Relaxed structures: P4/mmm MnIr(101) on Pm-3m Fe4N(111)

1 cell of MnIr(101) on 1 of Fe4N(111), with [11-1] along [10-1]; the film is strained by +2.8% and −1.8% in the plane and −0.5% along its normal. The learned potential PET-MAD placed the film on the substrate, for up to three pairs of terminations. DFT then relaxed up to 6 Å on each side of the interface, with the rest of the substrate held and the rest of the film rigid, and the same atoms of each slab alone.

The interface (24 Fe, 12 Ir, 12 Mn and 6 N atoms), relaxed in r2SCAN+rVV10:
54
Lattice="5.359 0 0 -2.6795 4.641 0 0 0 38.4" pbc="T T F"
N 0 3.094 6.752
Fe 0 1.547 7.846
Fe 2.679 1.547 7.846
Fe -1.34 3.867 7.846
Fe 1.34 3.867 7.846
N 0 0 8.94
Fe 1.34 0.773 10.034
Fe 4.019 0.773 10.034
Fe 0 3.094 10.034
Fe 2.679 3.094 10.034
N 2.679 1.547 11.127
Fe 0 0 12.221
Fe 2.679 0 12.221
Fe -1.34 2.321 12.221
Fe 1.34 2.321 12.221
N 0 3.094 13.315
Fe 0.019 1.54 14.385
Fe 2.696 1.539 14.397
Fe -1.336 3.866 14.403
Fe 1.356 3.855 14.385
N 5.339 0.01 15.482
Fe -0.03 3.111 16.544
Fe 1.309 0.787 16.569
Fe 3.98 0.796 16.587
Fe 2.652 3.111 16.573
N 2.619 1.576 17.667
Fe 1.142 2.415 18.644
Fe 5.135 0.113 18.719
Fe 3.88 2.55 18.714
Fe -0.28 4.63 18.707
Ir -0.345 1.724 20.791
Ir 0.998 4.051 20.787
Mn 2.317 1.738 20.9
Mn -1.675 4.045 20.92
Ir 2.285 0.212 23.031
Mn 4.946 0.22 23.01
Mn 0.927 2.542 22.993
Ir 3.624 2.53 23.031
Ir 0.838 1.043 25.187
Mn 3.514 1.048 25.196
Mn -0.498 3.364 25.191
Ir 2.18 3.367 25.187
Ir -0.606 1.879 27.356
Mn 2.074 1.879 27.356
Mn -1.945 4.199 27.356
Ir 0.734 4.199 27.356
Ir 1.946 0.406 29.518
Mn 4.626 0.406 29.518
Mn 0.607 2.726 29.518
Ir 3.286 2.726 29.518
Ir 0.479 1.253 31.68
Mn 3.159 1.253 31.68
Mn -0.861 3.573 31.68
Ir 1.819 3.573 31.68

The slab of Pm-3m Fe4N(111) alone (24 Fe and 6 N atoms), relaxed in r2SCAN+rVV10:
30
Lattice="5.359 0 0 -2.6795 4.641 0 0 0 25.6" pbc="T T F"
N 0 3.094 6.784
Fe 0 1.547 7.877
Fe 2.679 1.547 7.877
Fe -1.34 3.867 7.877
Fe 1.34 3.867 7.877
N 0 0 8.971
Fe 1.34 0.773 10.065
Fe 4.019 0.773 10.065
Fe 0 3.094 10.065
Fe 2.679 3.094 10.065
N 2.679 1.547 11.159
Fe 0 0 12.253
Fe 2.679 0 12.253
Fe -1.34 2.321 12.253
Fe 1.34 2.321 12.253
N 0 3.094 13.347
Fe 0.01 1.537 14.414
Fe 2.69 1.539 14.424
Fe -1.339 3.864 14.433
Fe 1.354 3.862 14.419
N -0.005 0.01 15.512
Fe 1.353 0.802 16.586
Fe 3.997 0.794 16.614
Fe -0.017 3.12 16.577
Fe 2.671 3.086 16.578
N 2.667 1.574 17.794
Fe 5.308 0.082 18.568
Fe -1.324 2.536 18.718
Fe 1.205 2.459 18.662
Fe -0.124 4.581 18.785

The strained slab of P4/mmm MnIr(101) alone (12 Ir and 12 Mn atoms), relaxed in r2SCAN+rVV10:
24
Lattice="5.359 0 0 -2.6795 4.641 0 0 0 24" pbc="T T F"
Mn 2.656 1.541 6.53
Mn -1.364 3.861 6.53
Ir -0.021 1.539 6.637
Ir 1.319 3.86 6.637
Mn 5.267 0.033 8.742
Mn 1.248 2.354 8.742
Ir 2.583 0.036 8.761
Ir 3.923 2.356 8.761
Ir 1.134 0.872 10.916
Mn 3.812 0.874 10.913
Mn -0.208 3.194 10.913
Ir 2.474 3.193 10.916
Ir -0.333 1.719 13.081
Mn 2.347 1.719 13.081
Mn -1.672 4.04 13.081
Ir 1.007 4.04 13.081
Ir 2.219 0.246 15.243
Mn 4.899 0.246 15.243
Mn 0.88 2.566 15.243
Ir 3.559 2.566 15.243
Ir 0.752 1.093 17.406
Mn 3.432 1.093 17.406
Mn -0.588 3.413 17.406
Ir 2.092 3.413 17.406

The interface (24 Fe, 12 Ir, 12 Mn and 6 N atoms), relaxed in r2SCAN+rVV10:
54
Lattice="5.359 0 0 -2.6795 4.641 0 0 0 38.4" pbc="T T F"
Fe 0 0 7.203
Fe 2.679 0 7.203
Fe -1.34 2.321 7.203
Fe 1.34 2.321 7.203
N 0 3.094 8.297
Fe 0 1.547 9.391
Fe 2.679 1.547 9.391
Fe -1.34 3.867 9.391
Fe 1.34 3.867 9.391
N 0 0 10.485
Fe 1.34 0.773 11.578
Fe 4.019 0.773 11.578
Fe 0 3.094 11.578
Fe 2.679 3.094 11.578
N 2.679 1.547 12.672
Fe 1.335 2.322 13.746
Fe 2.679 4.637 13.749
Fe 2.678 0.001 13.757
Fe -1.341 2.324 13.755
N 0.001 3.096 14.842
Fe 0.019 1.536 15.912
Fe 2.685 1.548 15.939
Fe -1.342 3.857 15.943
Fe 1.353 3.862 15.931
N -0.001 0.009 17.035
Fe 0.008 3.092 18.045
Fe 1.334 0.775 18.137
Fe 4.012 0.839 18.108
Fe 2.65 3.122 18.183
N 2.687 1.555 19.241
Ir 5.305 0.022 20.354
Ir 1.167 2.399 20.386
Mn 3.973 2.347 20.456
Mn -0.072 4.639 20.454
Mn 1.154 0.854 22.563
Ir 3.856 0.85 22.595
Ir -0.173 3.183 22.58
Mn 2.502 3.191 22.571
Ir 2.403 1.695 24.744
Mn -0.277 1.696 24.759
Ir -1.62 4.014 24.758
Mn 1.057 4.014 24.762
Mn 2.3 0.206 26.922
Ir 4.979 0.206 26.922
Ir 0.96 2.527 26.922
Mn 3.639 2.527 26.922
Mn 0.832 1.054 29.084
Ir 3.512 1.054 29.084
Ir -0.507 3.374 29.084
Mn 2.172 3.374 29.084
Mn -0.635 1.901 31.246
Ir 2.045 1.901 31.246
Ir -1.975 4.221 31.246
Mn 0.705 4.221 31.246

The slab of Pm-3m Fe4N(111) alone (24 Fe and 6 N atoms), relaxed in r2SCAN+rVV10:
30
Lattice="5.359 0 0 -2.6795 4.641 0 0 0 25.6" pbc="T T F"
Fe 0 0 6.784
Fe 2.679 0 6.784
Fe -1.34 2.321 6.784
Fe 1.34 2.321 6.784
N 0 3.094 7.877
Fe 0 1.547 8.971
Fe 2.679 1.547 8.971
Fe -1.34 3.867 8.971
Fe 1.34 3.867 8.971
N 0 0 10.065
Fe 1.34 0.773 11.159
Fe 4.019 0.773 11.159
Fe 0 3.094 11.159
Fe 2.679 3.094 11.159
N 2.679 1.547 12.253
Fe 0 0 13.332
Fe -1.339 2.322 13.334
Fe 1.339 2.321 13.335
Fe -0.001 4.639 13.334
N 0.001 3.093 14.419
Fe 0.003 1.53 15.509
Fe 2.683 1.545 15.537
Fe -1.351 3.874 15.513
Fe 1.356 3.873 15.509
N -2.679 4.64 16.677
Fe 0.006 3.089 17.434
Fe 1.371 0.791 17.763
Fe 3.982 0.795 17.752
Fe 2.68 3.056 17.761
N 2.681 1.545 18.768
